Relaxed surfaces of AsLiMg2Sc2S4 (C2/m)

Miller indices refer to the conventional cell with roughly a = 12.4 Å, b = 3.7 Å, c = 9.1 Å, beta = 119.3°. A slab's termination, or an adsorbate's site, needn't be the most stable one. Unless it was free, the lattice is the bulk crystal's, which may come from another functional.

A (31-2) slab (4 As, 4 Li, 8 Mg, 16 S and 8 Sc atoms), relaxed in r2SCAN+rVV10:
40
Lattice="8.3467 0 0 0.0406 8.354 0 0 0 22.8978" pbc="T T F"
As 8.371 8.351 7.153
S 3.405 6.777 7.383
S 4.963 1.575 7.51
S 1.691 3.375 7.505
S 6.724 5.025 7.477
Sc 2.474 0.803 7.61
Mg 7.543 2.534 7.612
Li 4.182 4.271 7.635
Mg 0.889 5.866 7.596
Sc 5.876 7.45 7.637
Mg 8.38 8.337 9.94
Mg 6.696 5 10.036
Li 3.383 6.677 9.991
S 2.505 0.881 10.098
Sc 5.027 1.675 10.104
Sc 1.654 3.366 10.09
S 5.869 7.523 10.13
As 7.519 2.473 10.205
S 4.151 4.108 10.186
S 0.904 5.88 10.162
S 4.94 1.633 12.736
S 1.693 3.405 12.712
As 6.672 5.04 12.693
Sc 4.19 4.148 12.808
Sc 0.817 5.838 12.793
S 3.339 6.632 12.8
S 8.363 8.344 12.768
Li 2.461 0.837 12.907
Mg 7.495 2.514 12.862
Mg 5.851 7.53 12.957
Sc 8.315 0.064 15.26
Mg 4.955 1.648 15.302
Li 1.662 3.243 15.263
Mg 6.647 4.98 15.286
Sc 3.37 6.711 15.288
S 7.467 2.489 15.421
S 4.153 4.138 15.393
S 0.881 5.939 15.388
S 2.439 0.737 15.515
As 5.861 7.516 15.745

A (101) slab (4 As, 4 Li, 8 Mg, 16 S and 8 Sc atoms), relaxed in r2SCAN+rVV10:
40
Lattice="3.7317 0 0 0 18.6441 0 0 0 22.9331" pbc="T T F"
As 0 7.444 7.337
S 0 0.067 7.405
S 0 3.652 7.405
S 0 11.213 7.435
S 0 14.728 7.502
Mg 1.866 5.615 7.598
Li 1.866 16.876 7.582
Sc 1.866 1.811 7.673
Mg 1.866 9.262 7.65
Sc 1.866 12.959 7.704
Mg 0 3.743 10.047
Sc 0 7.446 9.991
Mg 0 18.596 10.028
Li 0 11.067 10.144
S 1.866 13.065 10.142
Sc 0 14.914 10.096
S 1.866 16.731 10.117
As 1.866 1.844 10.213
S 1.866 5.562 10.17
S 1.866 9.241 10.221
S 0 7.423 12.712
As 0 14.82 12.72
Sc 1.866 1.75 12.837
S 0 3.599 12.791
Li 1.866 5.597 12.789
S 0 11.102 12.763
S 0 18.577 12.816
Sc 1.866 9.218 12.942
Mg 1.866 12.921 12.886
Mg 1.866 16.712 12.905
Sc 0 3.704 15.229
Mg 0 7.402 15.283
Mg 0 11.049 15.335
Sc 0 14.853 15.26
S 1.866 1.935 15.431
Li 0 18.432 15.351
S 1.866 5.451 15.498
S 1.866 13.012 15.529
S 1.866 16.597 15.528
As 1.866 9.22 15.596

A (201) slab (6 As, 6 Li, 12 Mg, 24 S and 12 Sc atoms), relaxed in r2SCAN+rVV10:
60
Lattice="7.4635 0 0 1.8659 13.2997 0 0 0 26.0173" pbc="T T F"
Li 7.463 3.597 7.719
S 1.838 2.098 7.901
S 5.627 2.094 7.901
Sc 3.73 0.473 8.435
Sc 7.467 0.421 8.482
S 3.748 11.985 8.531
S 7.45 11.98 8.527
As 3.732 8.343 9.134
As 7.461 8.295 9.14
Mg 1.85 10.143 9.099
Mg 5.611 10.152 9.099
Mg 1.897 6.642 9.785
Mg 5.565 6.64 9.787
S 7.464 4.67 9.899
S 3.732 4.685 10.004
Sc 1.886 2.909 10.403
Sc 5.578 2.908 10.401
S 3.732 1.085 10.797
S 7.464 1.088 10.828
Li 3.733 12.406 11.183
Li 7.463 12.408 11.189
S 1.862 10.641 11.613
S 5.602 10.64 11.618
Sc 3.731 8.847 11.743
Sc 7.464 8.832 11.742
S 1.865 7.032 12.297
S 5.598 7.033 12.299
Mg 3.732 5.193 12.569
Mg 7.463 5.217 12.588
As 1.849 3.355 13.009
As 5.614 3.355 13.008
Mg 3.731 1.517 13.449
Mg 7.464 1.492 13.429
S 3.731 12.976 13.719
S 7.464 12.977 13.72
Sc 1.866 11.177 14.275
Sc 5.598 11.162 14.274
S 3.728 9.369 14.399
S 7.468 9.368 14.404
Li 1.866 7.601 14.829
Li 5.596 7.603 14.835
S 3.731 5.625 15.22
S 7.463 5.622 15.19
Sc 1.886 3.802 15.616
Sc 5.577 3.8 15.614
S 3.731 2.025 16.014
S 7.463 2.04 16.119
Mg 1.898 0.07 16.231
Mg 5.566 0.068 16.232
Mg 3.718 9.858 16.918
Mg 7.479 9.867 16.918
As 1.868 11.714 16.878
As 5.597 11.666 16.883
Sc 7.46 6.289 17.535
S 1.88 8.03 17.491
S 5.581 8.025 17.487
Sc 3.734 6.236 17.583
S 1.837 4.616 18.116
S 5.625 4.612 18.116
Li 7.464 3.113 18.298

A (001) slab (4 As, 4 Li, 8 Mg, 16 S and 8 Sc atoms), relaxed in r2SCAN+rVV10:
40
Lattice="6.476 0 0 2.1504 7.147 0 0 0 30.7949" pbc="T T F"
Li 4.859 0.501 7.776
S 6.753 1.835 8.166
S 7.816 5.474 8.172
Sc 2.09 3.288 9.142
Sc 3.225 6.806 9.186
S 3.326 0.966 9.633
S 4.345 4.523 9.757
Mg 5.476 2.277 10.424
Mg 6.536 5.802 10.445
As 0.019 0.007 11.466
As 1.094 3.556 11.459
Mg 3.297 4.852 12.172
Mg 2.206 1.286 12.251
S 4.32 2.592 13.019
S 5.408 6.173 12.999
Sc 5.379 0.331 13.802
Sc 6.445 3.906 13.809
S 0.991 1.654 14.624
S 2.065 5.221 14.621
Li 3.214 2.941 15.396
Li 4.284 6.494 15.399
S 4.358 0.634 16.171
S 5.433 4.214 16.174
Sc 6.445 1.957 16.993
Sc 7.53 5.528 16.986
S 2.091 3.262 17.796
S 3.179 6.842 17.776
Mg 3.142 1.002 18.544
Mg 4.201 4.582 18.623
As 5.33 2.281 19.329
As 6.404 5.879 19.336
Mg 7.439 3.633 20.35
Mg 6.349 0.011 20.371
S 3.154 4.912 21.038
S 2.022 1.322 21.162
Sc 4.274 2.629 21.608
Sc 5.409 6.147 21.653
S 5.072 0.453 22.629
S 6.159 3.96 22.623
Li 6.965 1.787 23.019
